Relaxed structures: I41/amd Sn(101) on Fm-3m LaMg3(111)

5 cells of Sn(101) on 4 of LaMg3(111), with [1-3-1] along [1-21]; the film is strained by +4.3% and −4.5% in the plane and +0.5% along its normal. The learned potential PET-MAD placed the film on the substrate, for up to three pairs of terminations. DFT then relaxed up to 6 Å on each side of the interface, with the rest of the substrate held and the rest of the film rigid, and the same atoms of each slab alone.

The interface (La12Mg36Sn50), relaxed in r2SCAN+rVV10:
98
Lattice="0 9.1483 0 -10.5636 0 0 0 0 40.32" pbc="T T F"
Mg -7.919 1.53 7.329
Mg -2.637 1.53 7.329
Mg -10.559 6.104 7.329
Mg -5.278 6.104 7.329
Mg -10.558 3.052 8.577
Mg -5.276 3.052 8.577
Mg -7.917 7.626 8.577
Mg -2.635 7.626 8.577
Mg -10.559 0.003 8.856
Mg -5.277 0.003 8.856
Mg -7.918 4.577 8.856
Mg -2.636 4.577 8.856
La -7.921 1.532 10.412
La -2.639 1.532 10.412
La -10.562 6.107 10.412
La -5.28 6.107 10.412
Mg -10.559 3.055 11.611
Mg -5.277 3.055 11.611
Mg -7.918 7.629 11.611
Mg -2.636 7.629 11.611
Mg -5.282 0 12.593
Mg 0 0 12.593
Mg -7.923 4.574 12.593
Mg -2.641 4.574 12.593
Mg -7.923 1.525 13.671
Mg -2.641 1.525 13.671
Mg -5.282 6.099 13.671
Mg 0 6.099 13.671
La -5.292 3.071 14.78
La -7.899 7.649 14.768
La -2.663 7.596 14.776
La -0.014 3.064 14.88
Mg -5.29 0.035 15.946
Mg -7.91 4.617 15.888
Mg -0.001 9.114 15.929
Mg -2.7 4.582 16.295
Mg -10.529 6.128 16.734
Mg -2.609 1.446 16.762
Mg -7.92 1.579 16.881
Mg -5.332 6.119 16.919
Mg -8.118 7.647 17.933
Mg -5.108 2.914 17.972
Mg -2.439 7.626 17.983
Mg -0.513 3.522 18.295
La -7.864 4.591 19.24
La -10.51 0.377 19.293
La -5.333 8.846 19.284
Sn -2.766 1.914 19.71
Sn -0.126 6.218 19.74
La -3.383 5.155 20.001
Sn -5.777 2.76 20.838
Sn -8.207 8.149 20.982
Sn -2.583 8.186 21.132
Sn -8.817 2.278 21.354
Sn -6.077 6.223 21.49
Sn -5.235 0.297 22.43
Sn -8.922 5.312 22.462
Sn -0.408 0.463 22.662
Sn -3.456 3.179 22.66
Sn -1.427 5.463 22.729
Sn -7.985 2.886 24.13
Sn -5.587 6.632 24.298
Sn -9.492 7.657 24.295
Sn -2.959 0.744 24.352
Sn -7.036 0.104 24.796
Sn -0.819 2.99 24.864
Sn -5.245 3.819 24.876
Sn -2.726 6.927 24.92
Sn -4.872 0.666 26.951
Sn -9.098 2.495 26.951
Sn -2.759 4.325 26.951
Sn -6.985 6.155 26.951
Sn -0.647 7.984 26.951
Sn -2.029 1.457 27.621
Sn -6.254 3.287 27.621
Sn -10.479 5.117 27.621
Sn -4.141 6.946 27.621
Sn -8.367 8.776 27.621
Sn -6.313 0.294 29.803
Sn -10.539 2.124 29.803
Sn -4.2 3.954 29.803
Sn -8.426 5.783 29.803
Sn -2.088 7.613 29.803
Sn -3.457 1.098 30.413
Sn -7.683 2.927 30.413
Sn -1.345 4.757 30.413
Sn -5.57 6.587 30.413
Sn -9.796 8.416 30.413
Sn -1.353 1.755 32.534
Sn -5.578 3.585 32.534
Sn -9.804 5.414 32.534
Sn -3.465 7.244 32.534
Sn -7.691 9.074 32.534
Sn -4.858 0.713 33.103
Sn -9.084 2.543 33.103
Sn -2.745 4.373 33.103
Sn -6.971 6.202 33.103
Sn -0.633 8.032 33.103

The strained slab of I41/amd Sn(101) alone (Sn50), relaxed in r2SCAN+rVV10:
50
Lattice="0 9.1483 0 -10.5636 0 0 0 0 25.6" pbc="T T F"
Sn -5.661 4.396 6.663
Sn -8.63 3.609 6.98
Sn -3.368 8.124 7.133
Sn -7.542 0.827 7.327
Sn -9.619 6.46 7.332
Sn -0.917 2.86 7.406
Sn -0.577 9.061 7.429
Sn -6.722 7.089 7.51
Sn -4.702 1.639 7.56
Sn -2.864 5.198 7.639
Sn -7.044 4.097 9.519
Sn -9.23 0.397 9.758
Sn -2.858 2.297 9.817
Sn -0.737 5.897 9.757
Sn -4.907 7.796 9.761
Sn -1.966 8.586 10.203
Sn -6.26 1.308 10.285
Sn -10.433 3.096 10.308
Sn -8.376 6.712 10.279
Sn -4.199 4.946 10.36
Sn -10.509 0.026 12.494
Sn -4.171 1.856 12.494
Sn -8.397 3.685 12.494
Sn -2.058 5.515 12.494
Sn -6.284 7.345 12.494
Sn -7.666 0.817 13.164
Sn -1.327 2.647 13.164
Sn -5.553 4.477 13.164
Sn -9.778 6.306 13.164
Sn -3.44 8.136 13.164
Sn -5.612 1.484 15.346
Sn -9.838 3.314 15.346
Sn -3.5 5.144 15.346
Sn -7.725 6.973 15.346
Sn -1.387 8.803 15.346
Sn -9.095 0.458 15.956
Sn -2.756 2.288 15.956
Sn -6.982 4.117 15.956
Sn -0.644 5.947 15.956
Sn -4.869 7.777 15.956
Sn -6.99 1.115 18.077
Sn -0.652 2.945 18.077
Sn -4.877 4.774 18.077
Sn -9.103 6.604 18.077
Sn -2.764 8.434 18.077
Sn -10.495 0.073 18.645
Sn -4.157 1.903 18.645
Sn -8.383 3.733 18.645
Sn -2.044 5.562 18.645
Sn -6.27 7.392 18.645

The interface (La12Mg36Sn50), relaxed in r2SCAN+rVV10:
98
Lattice="0 9.1483 0 -10.5636 0 0 0 0 38.4" pbc="T T F"
Mg -10.562 3.056 6.649
Mg -5.28 3.056 6.649
Mg -7.921 7.63 6.649
Mg -2.64 7.63 6.649
Mg -10.562 0.007 7.214
Mg -5.28 0.007 7.214
Mg -7.921 4.581 7.214
Mg -2.639 4.581 7.214
La -7.921 1.533 8.384
La -2.64 1.533 8.384
La -10.562 6.107 8.384
La -5.281 6.107 8.384
Mg -10.561 3.056 9.607
Mg -5.279 3.056 9.607
Mg -7.92 7.63 9.607
Mg -2.638 7.63 9.607
Mg -10.562 0.001 10.58
Mg -5.28 0.001 10.58
Mg -7.921 4.575 10.58
Mg -2.64 4.575 10.58
Mg -7.923 1.525 11.668
Mg -2.641 1.525 11.668
Mg -5.282 6.099 11.668
Mg 0 6.099 11.668
La -5.282 3.049 12.746
La 0 3.049 12.746
La -7.923 7.624 12.746
La -2.641 7.624 12.746
Mg -2.639 4.567 13.894
Mg -0.016 0.008 13.957
Mg -5.311 0.013 14.214
Mg -7.922 4.562 14.235
Mg -5.23 6.075 14.758
Mg -7.939 1.479 14.935
Mg -2.645 1.603 14.851
Mg -0.018 6.106 14.86
Mg -10.506 2.921 15.884
Mg -5.29 3.191 15.936
Mg -7.788 7.363 15.924
Mg -2.99 7.903 15.917
La -2.388 4.755 17.199
La -0.011 8.902 17.294
La -5.927 0.495 17.851
La -8.087 4.202 17.895
Mg -5.375 6.305 17.931
Mg -2.781 1.485 18.111
Sn -0.303 2.781 18.817
Sn -4.918 3.581 18.827
Sn -8.101 7.448 18.812
Sn -2.855 7.601 18.751
Mg -0.105 6.04 19.504
Mg -8.951 0.882 20.026
Sn -2.457 4.313 20.595
Sn -6.535 2.13 20.716
Sn -4.061 0.357 20.76
Sn -0.832 8.654 20.819
Sn -6.594 6.093 20.961
Sn -9.042 4.015 21.12
Sn -0.63 5.992 22.503
Sn -2.638 2.159 22.628
Sn -4.828 7.621 22.85
Sn -9.045 0.334 22.95
Sn -6.672 3.903 23.159
Sn -10.398 2.886 23.526
Sn -3.9 4.83 23.479
Sn -8.401 6.677 23.499
Sn -1.997 8.477 23.633
Sn -6.238 0.976 23.694
Sn -4.1 1.812 25.712
Sn -8.325 3.642 25.712
Sn -1.987 5.471 25.712
Sn -6.213 7.301 25.712
Sn -10.438 9.131 25.712
Sn -7.595 0.774 26.382
Sn -1.256 2.603 26.382
Sn -5.482 4.433 26.382
Sn -9.707 6.263 26.382
Sn -3.369 8.092 26.382
Sn -5.541 1.441 28.564
Sn -9.767 3.27 28.564
Sn -3.429 5.1 28.564
Sn -7.654 6.93 28.564
Sn -1.316 8.759 28.564
Sn -9.023 0.414 29.174
Sn -2.685 2.244 29.174
Sn -6.911 4.074 29.174
Sn -0.573 5.904 29.174
Sn -4.798 7.733 29.174
Sn -6.919 1.072 31.295
Sn -0.581 2.901 31.295
Sn -4.806 4.731 31.295
Sn -9.031 6.561 31.295
Sn -2.693 8.39 31.295
Sn -10.424 0.03 31.864
Sn -4.086 1.86 31.864
Sn -8.311 3.689 31.864
Sn -1.973 5.519 31.864
Sn -6.199 7.349 31.864

The interface (La12Mg36Sn50), relaxed in r2SCAN+rVV10:
98
Lattice="0 9.1483 0 -10.5636 0 0 0 0 38.4" pbc="T T F"
La -10.562 0.008 6.609
La -5.281 0.008 6.609
La -7.922 4.582 6.609
La -2.64 4.582 6.609
Mg -7.919 1.53 7.779
Mg -2.637 1.53 7.779
Mg -10.56 6.105 7.779
Mg -5.278 6.105 7.779
Mg -5.283 3.053 8.716
Mg -0.001 3.053 8.716
Mg -7.924 7.627 8.716
Mg -2.642 7.627 8.716
Mg -5.281 0.002 9.806
Mg 0.001 0.002 9.806
Mg -7.922 4.577 9.806
Mg -2.64 4.577 9.806
La -7.924 1.527 10.93
La -2.642 1.527 10.93
La -5.283 6.101 10.93
La -0.001 6.101 10.93
Mg -5.282 3.049 11.967
Mg 0 3.049 11.967
Mg -7.923 7.624 11.967
Mg -2.641 7.624 11.967
Mg -5.282 0 13.046
Mg 0 0 13.046
Mg -7.923 4.574 13.046
Mg -2.641 4.574 13.046
Mg -7.932 1.51 14.055
Mg -2.649 1.529 14.127
Mg -5.303 6.104 14.096
Mg -0.013 6.112 14.085
La -10.536 3.072 15.176
La -5.322 3.067 15.154
La -7.943 7.627 15.165
La -2.649 7.592 15.177
Mg -5.316 0.02 16.712
Mg -2.653 4.535 16.787
Mg -7.891 4.596 16.922
Mg -0.007 9.113 16.865
Mg -7.936 1.554 17.119
Mg -10.558 6.049 17.237
Mg -5.254 6.154 17.248
Mg -2.681 1.491 17.3
Mg -0.05 2.89 18.421
Mg -5.26 3.026 18.365
Mg -2.555 7.518 18.441
Mg -7.864 7.822 18.378
Sn -4.659 0.103 19.734
Sn -2.559 3.795 19.884
Sn -6.816 5.292 19.891
Sn -10.552 7.406 19.972
Sn -8.544 1.509 20.071
Sn -1.695 0.858 20.365
Sn -4.115 6.355 20.722
Sn -10.115 4.561 20.763
Sn -5.946 2.548 21.128
Sn -7.844 7.954 21.25
Sn -1.623 6.916 22.555
Sn -10.097 1.477 22.698
Sn -3.658 3.328 22.821
Sn -7.952 5.154 22.918
Sn -5.689 8.883 23.033
Sn -2.83 0.44 23.398
Sn -0.876 4.117 23.517
Sn -5.1 5.909 23.596
Sn -7.361 2.295 23.697
Sn -9.544 7.834 23.673
Sn -0.958 1.135 25.709
Sn -5.183 2.965 25.709
Sn -9.409 4.795 25.709
Sn -3.071 6.624 25.709
Sn -7.296 8.454 25.709
Sn -4.452 0.097 26.379
Sn -8.678 1.927 26.379
Sn -2.34 3.756 26.379
Sn -6.565 5.586 26.379
Sn -0.227 7.416 26.379
Sn -2.399 0.764 28.561
Sn -6.625 2.594 28.561
Sn -0.286 4.423 28.561
Sn -4.512 6.253 28.561
Sn -8.737 8.083 28.561
Sn -10.107 1.567 29.17
Sn -3.768 3.397 29.17
Sn -7.994 5.227 29.17
Sn -1.656 7.056 29.17
Sn -5.881 8.886 29.17
Sn -3.777 0.395 31.292
Sn -8.002 2.224 31.292
Sn -1.664 4.054 31.292
Sn -5.889 5.884 31.292
Sn -10.115 7.713 31.292
Sn -0.944 1.183 31.86
Sn -5.169 3.013 31.86
Sn -9.395 4.842 31.86
Sn -3.057 6.672 31.86
Sn -7.282 8.502 31.86
